Relaxed structures: Fdd2 Au2O3(110) on F-43m GaAs(110)

2 cells of Au2O3(110) on 3 of GaAs(110), with [001] along [1-10]; the film is strained by +3.9% and +1.9% in the plane and −2.1% along its normal. The learned potential PET-MAD placed the film on the substrate, for up to three pairs of terminations. DFT then relaxed up to 6 Å on each side of the interface, with the rest of the substrate held and the rest of the film rigid, and the same atoms of each slab alone.

The interface (36 As, 48 Au, 36 Ga and 72 O atoms), relaxed in r2SCAN+rVV10:
192
Lattice="3.9949 0 0 0 16.9491 0 0 0 60.48" pbc="T T F"
As 3.987 1.229 6.687
As 3.987 6.878 6.687
As 3.987 12.528 6.687
Ga 1.99 2.421 7.356
Ga 1.99 8.071 7.356
Ga 1.99 13.72 7.356
Ga 3.994 0.015 8.841
Ga 3.994 5.665 8.841
Ga 3.994 11.314 8.841
As 1.995 4.246 8.941
As 1.995 9.896 8.941
As 1.995 15.546 8.941
As 3.994 1.387 10.906
Ga 1.997 2.811 10.938
As 3.994 7.037 10.906
Ga 1.997 8.46 10.938
As 3.994 12.687 10.906
Ga 1.997 14.11 10.938
Ga 0 0 12.92
As 1.998 4.237 12.92
Ga 0 5.65 12.92
As 1.998 9.887 12.92
Ga 0 11.299 12.92
As 1.998 15.537 12.92
As 0 1.412 14.917
Ga 1.998 2.825 14.917
As 0 7.062 14.917
Ga 1.998 8.475 14.917
As 0 12.712 14.917
Ga 1.998 14.124 14.917
Ga 0 0 16.915
As 1.998 4.237 16.915
Ga 0 5.65 16.915
As 1.998 9.887 16.915
Ga 0 11.299 16.915
As 1.998 15.537 16.915
As 0 1.412 18.912
Ga 1.998 2.825 18.912
As 0 7.062 18.912
Ga 1.998 8.475 18.912
As 0 12.712 18.912
Ga 1.998 14.124 18.912
Ga 0 0 20.91
As 1.998 4.237 20.91
Ga 0 5.65 20.91
As 1.998 9.887 20.91
Ga 0 11.299 20.91
As 1.998 15.537 20.91
As 0 1.412 22.907
Ga 1.998 2.825 22.907
As 0 7.062 22.907
Ga 1.998 8.475 22.907
As 0 12.712 22.907
Ga 1.998 14.124 22.907
Ga 0.024 11.271 24.824
As 1.987 15.619 24.843
Ga 0.017 5.594 24.934
As 2.033 9.907 24.86
Ga 3.979 0.086 24.997
As 2.003 4.161 24.978
As 3.985 12.711 26.72
Ga 1.966 14.099 26.71
As 0.221 7.191 26.854
Ga 2.219 8.576 26.88
Ga 1.9 2.639 26.962
As 3.903 1.228 27.218
As 2.367 4.477 28.699
Ga 0.078 11.303 28.671
As 2.131 9.9 28.916
As 1.701 15.138 28.869
Ga 3.843 6.558 29.157
Ga 3.711 16.421 29.455
O 1.051 5.181 29.741
O 1.712 13.715 29.918
Au 3.678 3.969 30.646
Au 0.178 12.598 30.655
O 3.665 7.372 30.793
Au 3.161 9.379 31.199
O 3.638 15.86 31.266
Au 3.077 0.883 31.412
O 2.274 2.788 31.399
O 2.7 11.388 31.416
Au 0.854 6.725 32.45
O 0.501 4.711 32.46
O 0.688 13.325 32.597
O 1.135 8.678 32.722
Au 1.013 15.286 32.66
O 1.253 0.27 32.872
Au 1.842 3.426 33.269
Au 2.024 11.944 33.265
O 3.038 2.024 33.933
O 2.054 6.352 33.937
O 3.051 10.373 33.86
O 2.245 14.833 34.109
Au 1.729 9.146 34.629
Au 1.795 0.705 34.701
O 1.405 3.916 35.167
O 1.439 12.357 35.159
Au 0.833 5.852 35.381
O 0.323 7.845 35.42
Au 0.909 14.313 35.437
O 0.403 16.323 35.45
O 2.397 1.323 36.495
Au 2.87 3.324 36.521
O 2.397 9.798 36.495
Au 2.87 11.798 36.521
O 3.391 5.263 36.739
O 3.391 13.738 36.739
Au 3.834 0.014 37.245
Au 3.834 8.489 37.245
O 1.069 7.122 37.948
O 1.069 15.596 37.948
O 0.144 2.885 37.953
O 0.144 11.36 37.953
Au 3.835 5.758 38.657
Au 3.835 14.233 38.657
O 3.392 0.507 39.165
O 3.392 8.982 39.165
Au 2.872 2.447 39.388
O 2.399 4.45 39.408
Au 2.872 10.922 39.388
O 2.399 12.925 39.408
O 0.4 6.392 40.486
Au 0.872 8.393 40.511
O 0.4 14.867 40.486
Au 0.872 16.867 40.511
O 1.393 1.858 40.729
O 1.393 10.332 40.729
Au 1.836 5.083 41.235
Au 1.836 13.558 41.235
O 3.066 3.716 41.938
O 2.141 7.955 41.944
O 3.066 12.191 41.938
O 2.141 16.429 41.944
Au 1.837 2.353 42.648
Au 1.837 10.827 42.648
O 1.395 5.576 43.155
O 1.395 14.051 43.155
O 0.402 1.045 43.398
Au 0.874 7.516 43.378
O 0.402 9.52 43.398
Au 0.874 15.991 43.378
O 2.397 2.987 44.476
Au 2.87 4.987 44.501
O 2.397 11.461 44.476
Au 2.87 13.462 44.501
O 3.391 6.927 44.719
O 3.391 15.401 44.719
Au 3.834 1.678 45.225
Au 3.834 10.152 45.225
O 1.069 0.311 45.928
O 0.144 4.549 45.934
O 1.069 8.786 45.928
O 0.144 13.024 45.934
Au 3.835 7.422 46.638
Au 3.835 15.896 46.638
O 3.392 2.171 47.145
O 3.392 10.645 47.145
Au 2.872 4.111 47.369
O 2.399 6.114 47.388
Au 2.872 12.585 47.369
O 2.399 14.589 47.388
Au 0.872 1.582 48.492
O 0.4 8.056 48.466
Au 0.872 10.056 48.492
O 0.4 16.53 48.466
O 1.391 3.524 48.683
O 1.391 11.998 48.683
Au 1.831 6.768 49.229
Au 1.831 15.242 49.229
O 3.047 5.384 49.938
O 3.047 13.858 49.938
O 2.107 1.185 49.961
O 2.107 9.659 49.961
Au 1.826 3.972 50.574
Au 1.826 12.446 50.574
O 1.309 7.287 51.128
O 1.309 15.762 51.128
Au 0.781 0.726 51.381
Au 0.781 9.201 51.381
O 0.425 2.75 51.49
O 0.425 11.225 51.49
O 2.176 4.624 52.503
Au 2.734 6.786 52.515
O 2.176 13.098 52.503
Au 2.734 15.26 52.515
O 3.375 0.16 52.689
O 3.375 8.635 52.689
Au 0.182 4.279 52.901
Au 0.182 12.753 52.901
O 0.031 6.026 53.784
O 0.031 14.501 53.784

The strained slab of Fdd2 Au2O3(110) alone (48 Au and 72 O atoms), relaxed in r2SCAN+rVV10:
120
Lattice="3.9949 0 0 0 16.9491 0 0 0 38.4" pbc="T T F"
O 2.057 4.712 7.343
O 2.058 13.189 7.339
Au 0.008 4.546 7.713
Au 0.009 13.021 7.714
O 3.666 7.345 8.512
O 3.666 15.82 8.512
O 2.217 2.508 8.796
O 2.218 10.982 8.796
Au 2.841 0.617 8.882
Au 2.841 9.091 8.882
O 0.553 4.763 9.711
O 0.553 13.238 9.713
Au 0.943 6.726 9.904
Au 0.942 15.201 9.904
O 1.277 0.203 10.177
O 1.277 8.677 10.177
Au 1.85 3.374 10.521
Au 1.85 11.848 10.521
O 3.042 2.027 11.305
O 3.042 10.502 11.305
O 2.208 6.293 11.356
O 2.208 14.768 11.356
Au 1.828 0.692 12.054
Au 1.828 9.166 12.054
O 1.467 3.919 12.484
O 1.467 12.394 12.484
Au 0.92 5.835 12.754
O 0.426 7.849 12.793
Au 0.92 14.309 12.754
O 0.426 16.323 12.793
O 2.426 1.34 13.846
O 2.426 9.814 13.846
Au 2.899 3.34 13.872
Au 2.899 11.815 13.872
O 3.42 5.28 14.089
O 3.42 13.754 14.089
Au 3.863 0.031 14.596
Au 3.863 8.505 14.596
O 0.173 2.902 15.304
O 1.098 7.138 15.298
O 0.173 11.377 15.304
O 1.098 15.613 15.298
Au 3.864 5.775 16.008
Au 3.864 14.249 16.008
O 3.421 0.524 16.515
O 3.421 8.998 16.515
Au 2.901 2.464 16.739
Au 2.901 10.938 16.739
O 2.428 4.467 16.758
O 2.428 12.942 16.758
O 0.429 6.409 17.836
O 0.429 14.883 17.836
Au 0.902 8.409 17.862
Au 0.902 16.884 17.862
O 1.423 1.874 18.079
O 1.423 10.349 18.079
Au 1.865 5.1 18.586
Au 1.865 13.575 18.586
O 3.095 3.733 19.288
O 2.171 7.971 19.294
O 3.095 12.208 19.288
O 2.171 16.446 19.294
Au 1.866 2.369 19.998
Au 1.866 10.844 19.998
O 1.424 5.593 20.506
O 1.424 14.068 20.506
O 0.431 1.062 20.749
Au 0.903 7.533 20.729
O 0.431 9.536 20.749
Au 0.903 16.007 20.729
O 2.426 3.003 21.826
O 2.426 11.478 21.826
Au 2.899 5.004 21.852
Au 2.899 13.479 21.852
O 3.42 6.943 22.07
O 3.42 15.418 22.07
Au 3.863 1.695 22.576
Au 3.863 10.169 22.576
O 1.098 0.328 23.279
O 0.173 4.566 23.285
O 1.098 8.802 23.279
O 0.173 13.04 23.285
Au 3.864 7.438 23.988
Au 3.864 15.913 23.988
O 3.421 2.188 24.496
O 3.421 10.662 24.496
Au 2.901 4.127 24.719
O 2.428 6.131 24.739
Au 2.901 12.602 24.719
O 2.428 14.605 24.739
Au 0.902 1.599 25.842
O 0.429 8.073 25.817
Au 0.902 10.073 25.842
O 0.429 16.547 25.817
O 1.421 3.54 26.033
O 1.421 12.015 26.033
Au 1.86 6.784 26.579
Au 1.86 15.259 26.579
O 2.136 1.202 27.311
O 3.076 5.401 27.289
O 2.136 9.676 27.311
O 3.076 13.875 27.289
Au 1.855 3.988 27.925
Au 1.855 12.463 27.925
O 1.338 7.304 28.479
O 1.338 15.778 28.479
Au 0.81 0.743 28.732
Au 0.81 9.217 28.732
O 0.455 2.767 28.841
O 0.455 11.241 28.841
O 2.205 4.64 29.854
Au 2.763 6.802 29.866
O 2.205 13.115 29.854
Au 2.763 15.277 29.866
O 3.404 0.177 30.04
O 3.404 8.652 30.04
Au 0.211 4.295 30.251
Au 0.211 12.77 30.251
O 0.06 6.043 31.135
O 0.06 14.517 31.135
